Relaxed structures: P-6m2 LiPd(10-11) on P-3m1 Rb2PtC2(10-10)

6 cells of LiPd(10-11) on 3 of Rb2PtC2(10-10), with [2-1-1-3] along [0001]; the film is strained by +4.9% and +0.6% in the plane and −2.8% along its normal. The learned potential PET-MAD placed the film on the substrate, for up to three pairs of terminations. DFT then relaxed up to 6 Å on each side of the interface, with the rest of the substrate held and the rest of the film rigid, and the same atoms of each slab alone.

The interface (30 C, 36 Li, 36 Pd, 15 Pt and 30 Rb atoms), relaxed in r2SCAN+rVV10:
147
Lattice="5.1905 0 0 0 16.0554 0 0 0 48" pbc="T T F"
Rb 1.634 2.676 7.294
Rb 1.634 8.028 7.294
Rb 1.634 13.379 7.294
C 1.748 5.347 8.733
C 3.013 5.347 8.715
Pt 4.974 5.344 8.696
C 1.748 10.699 8.733
C 3.013 10.699 8.715
Pt 4.974 10.695 8.696
Pt 4.974 16.047 8.696
C 1.748 16.051 8.733
C 3.013 16.05 8.715
Rb 3.738 2.674 10.294
Rb 3.738 8.025 10.294
Rb 3.738 13.377 10.294
Rb 1.412 0.001 11.773
Rb 1.412 5.353 11.773
Rb 1.412 10.705 11.773
Pt 0 2.676 13.315
C 1.96 2.676 13.315
C 3.23 2.676 13.315
Pt 0 8.028 13.315
C 1.96 8.028 13.315
C 3.23 8.028 13.315
Pt 0 13.38 13.315
C 1.96 13.38 13.315
C 3.23 13.38 13.315
Rb 3.723 0 14.859
Rb 3.723 5.352 14.859
Rb 3.723 10.704 14.859
Rb 1.467 2.676 16.404
Rb 1.467 8.028 16.404
Rb 1.467 13.38 16.404
Pt 0 0 17.949
C 1.96 0 17.949
C 3.23 0 17.949
Pt 0 5.352 17.949
C 1.96 5.352 17.949
C 3.23 5.352 17.949
Pt 0 10.704 17.949
C 1.96 10.704 17.949
C 3.23 10.704 17.949
Rb 3.723 2.676 19.494
Rb 3.723 8.028 19.494
Rb 3.723 13.38 19.494
Rb 1.467 0 21.039
Rb 1.467 5.352 21.039
Rb 1.467 10.704 21.039
Pt 0 2.676 22.584
C 1.96 2.676 22.584
C 3.23 2.676 22.584
Pt 0 8.028 22.584
C 1.96 8.028 22.584
C 3.23 8.028 22.584
Pt 0 13.38 22.584
C 1.96 13.38 22.584
C 3.23 13.38 22.584
Rb 3.722 5.335 23.96
Rb 3.57 16.03 23.996
Rb 3.691 10.772 24.172
Rb 1.625 2.629 25.62
Rb 1.333 8.231 25.682
Rb 1.161 13.182 25.97
C 2.295 5.361 26.812
C 3.558 5.299 26.89
Pt 0.331 5.358 26.913
C 1.576 16.02 26.906
C 2.84 0.004 26.98
Pt 4.803 16.05 26.974
Rb 3.737 7.955 28.099
C 1.915 10.757 28.145
C 3.186 10.82 28.145
Pt 5.151 10.798 28.295
Li 1.296 0.187 28.947
Rb 4.402 2.861 28.864
Li 2.33 5.266 28.87
Rb 3.274 13.748 28.895
Li 1.201 8.969 30.22
Li 2.203 11.344 30.238
Li 0.181 5.922 30.436
Li 3.801 0.347 30.642
Pd 3.854 9.412 30.919
Pd 4.859 12.037 30.917
Pd 1.962 4.066 31.011
Pd 2.813 6.749 30.955
Pd 0.495 14.768 30.997
Pd 1.292 1.391 31.081
Li 3.206 2.341 32.429
Li 3.918 4.961 32.42
Li 4.843 7.733 32.433
Li 1.491 13.01 32.434
Li 0.528 10.397 32.51
Li 2.257 15.64 32.541
Pd 1.24 5.792 32.915
Pd 2.169 8.494 32.866
Pd 3.095 11.127 32.868
Pd 3.988 13.768 32.852
Pd 4.812 0.402 32.959
Pd 0.426 3.106 32.952
Li 1.478 1.381 34.474
Li 2.289 4.052 34.483
Li 3.162 6.75 34.455
Li 4.03 9.419 34.476
Li 4.926 12.098 34.475
Li 0.573 14.707 34.499
Pd 4.015 2.126 34.911
Pd 4.854 4.828 34.906
Pd 0.557 7.51 34.886
Pd 1.441 10.17 34.897
Pd 2.324 12.832 34.879
Pd 3.169 15.487 34.906
Li 4.985 0.423 36.534
Li 0.659 3.099 36.534
Li 1.524 5.775 36.534
Li 2.39 8.451 36.534
Li 3.255 11.127 36.534
Li 4.12 13.803 36.534
Pd 2.387 1.169 36.868
Pd 3.253 3.845 36.868
Pd 4.118 6.521 36.868
Pd 4.983 9.197 36.868
Pd 0.657 11.873 36.868
Pd 1.522 14.549 36.868
Li 4.154 2.15 38.564
Li 5.019 4.826 38.564
Li 0.694 7.502 38.564
Li 1.559 10.177 38.564
Li 2.424 12.853 38.564
Li 3.289 15.529 38.564
Pd 0.763 0.205 38.857
Pd 1.628 2.88 38.857
Pd 2.493 5.556 38.857
Pd 3.358 8.232 38.857
Pd 4.223 10.908 38.857
Pd 5.088 13.584 38.857
Li 2.485 1.224 40.745
Li 3.35 3.9 40.745
Li 4.215 6.576 40.745
Li 5.08 9.252 40.745
Li 0.755 11.928 40.745
Li 1.62 14.604 40.745
Pd 5.136 1.929 40.781
Pd 0.81 4.604 40.781
Pd 1.675 7.28 40.781
Pd 2.54 9.956 40.781
Pd 3.405 12.632 40.781
Pd 4.271 15.308 40.781

The strained slab of P-6m2 LiPd(10-11) alone (36 Li and 36 Pd atoms), relaxed in r2SCAN+rVV10:
72
Lattice="5.1905 0 0 0 16.0554 0 0 0 24" pbc="T T F"
Li 3.926 0.768 6.767
Li 4.791 3.444 6.766
Li 0.462 6.121 6.767
Li 1.328 8.798 6.768
Li 2.195 11.473 6.768
Li 3.06 14.148 6.768
Pd 1.282 1.423 7.388
Pd 2.146 4.1 7.387
Pd 3.01 6.776 7.387
Pd 3.876 9.451 7.387
Pd 4.743 12.127 7.387
Pd 0.417 14.803 7.388
Li 3.112 2.389 8.904
Li 3.975 5.064 8.904
Li 4.839 7.741 8.905
Li 0.513 10.417 8.907
Li 1.381 13.092 8.905
Li 2.247 15.768 8.905
Pd 4.766 0.471 9.288
Pd 0.44 3.147 9.288
Pd 1.304 5.823 9.288
Pd 2.17 8.499 9.288
Pd 3.035 11.174 9.288
Pd 3.902 13.85 9.289
Li 1.414 1.426 10.885
Li 2.278 4.101 10.885
Li 3.143 6.777 10.885
Li 4.008 9.453 10.887
Li 4.873 12.13 10.887
Li 0.549 14.806 10.886
Pd 4.002 2.177 11.294
Pd 4.866 4.853 11.294
Pd 0.541 7.529 11.294
Pd 1.407 10.205 11.295
Pd 2.272 12.881 11.295
Pd 3.137 15.557 11.294
Li 4.946 0.466 12.926
Li 0.62 3.142 12.926
Li 1.485 5.817 12.926
Li 2.351 8.493 12.926
Li 3.216 11.169 12.926
Li 4.081 13.845 12.926
Pd 2.348 1.211 13.261
Pd 3.214 3.887 13.261
Pd 4.079 6.563 13.261
Pd 4.944 9.239 13.261
Pd 0.618 11.915 13.261
Pd 1.483 14.591 13.261
Li 4.115 2.192 14.956
Li 4.981 4.868 14.956
Li 0.655 7.544 14.956
Li 1.52 10.22 14.956
Li 2.385 12.895 14.956
Li 3.25 15.571 14.956
Pd 0.724 0.247 15.249
Pd 1.589 2.923 15.249
Pd 2.454 5.599 15.249
Pd 3.319 8.274 15.249
Pd 4.184 10.95 15.249
Pd 5.049 13.626 15.249
Li 2.446 1.267 17.137
Li 3.311 3.942 17.137
Li 4.176 6.618 17.137
Li 5.041 9.294 17.137
Li 0.716 11.97 17.137
Li 1.581 14.646 17.137
Pd 5.097 1.971 17.173
Pd 0.771 4.647 17.173
Pd 1.636 7.322 17.173
Pd 2.501 9.998 17.173
Pd 3.366 12.674 17.173
Pd 4.232 15.35 17.173
